Relaxed structures: Al0.4375Ga0.5625N/In0.125Al0.875N on GaN(0001)

Each layer is strained to the substrate's lattice, and an alloy is one quasirandom cell.

A superlattice of the two layers (Al32Ga13In3N48), relaxed in r2SCAN:
96
Lattice="6.364 0 0 -3.182 5.5114 0 0 0 30.3414" pbc="T T T"
N 3.144 1.855 0.626
N 0.033 1.827 0.653
N -1.611 4.592 0.684
N 1.61 4.552 0.669
Al 1.595 0.913 1.245
Al -0.001 3.664 1.199
Ga 4.765 0.915 1.251
Al 3.182 3.661 1.256
N 1.633 0.932 3.145
N 3.182 3.62 3.148
N 0 3.668 3.104
N 4.733 0.931 3.205
Ga 0.008 1.835 3.758
Al 3.175 1.835 3.783
Ga -1.589 4.583 3.756
Ga 1.59 4.574 3.77
N 0.004 1.835 5.711
N 3.175 1.872 5.691
N -1.623 4.568 5.72
N 1.621 4.563 5.738
Ga 1.592 0.91 6.331
Ga 4.77 0.916 6.319
Ga -0.006 3.67 6.343
Al 3.186 3.667 6.318
N 3.222 3.693 8.22
N 1.556 0.892 8.299
N 4.809 0.936 8.283
N -0.037 3.652 8.309
Al 0.005 1.836 8.877
Ga 3.18 1.843 8.858
Al -1.595 4.587 8.876
Ga 1.599 4.583 8.868
N 0.037 1.856 10.779
N 3.147 1.861 10.806
N -1.594 4.59 10.792
N 1.596 4.55 10.829
Al 1.595 0.918 11.367
Ga 4.77 0.926 11.379
Al -0.005 3.671 11.376
Al 3.189 3.668 11.384
N 1.637 0.942 13.267
N 4.732 0.945 13.328
N 3.188 3.623 13.278
N -0.001 3.673 13.288
Ga 0.01 1.815 13.903
Al 3.177 1.839 13.93
Ga -1.608 4.607 13.895
Ga 1.613 4.598 13.898
N 0.005 1.692 15.848
N -1.718 4.672 15.843
N 1.72 4.667 15.846
N 3.18 1.839 15.869
Al 1.586 0.918 16.472
Al 4.781 0.918 16.464
In 0 3.676 16.487
Al 3.183 3.684 16.462
N 1.588 0.922 18.394
N 4.778 0.923 18.39
N 3.184 3.68 18.378
N 0.001 3.677 18.616
Al 0 1.822 19.037
Al 3.183 1.846 18.961
Al -1.612 4.604 19.018
Al 1.614 4.604 19.016
N 0 1.83 20.942
N 3.183 1.853 20.856
N -1.614 4.603 20.903
N 1.614 4.603 20.902
Al 0 3.706 21.443
Al 1.618 0.919 21.461
Al 4.746 0.919 21.461
Al 3.182 3.673 21.485
N 1.729 0.864 23.331
N 4.634 0.863 23.332
N 0 3.829 23.349
N 3.181 3.668 23.396
In -0.001 1.83 23.992
Al 3.181 1.833 24.005
Al -1.6 4.618 23.957
Al 1.598 4.618 23.959
N -1.721 4.681 25.857
N 1.717 4.681 25.861
N 3.181 1.839 25.954
N -0.002 1.703 26.109
Al 3.181 3.696 26.522
Al 1.597 0.905 26.584
Al 4.764 0.906 26.588
In -0.003 3.727 26.592
N 1.602 0.894 28.497
N 4.758 0.897 28.505
N 3.182 3.675 28.459
N -0.004 3.673 28.714
Al 0.001 1.804 29.097
Al 3.177 1.834 29.069
Al -1.613 4.592 29.133
Al 1.609 4.589 29.127
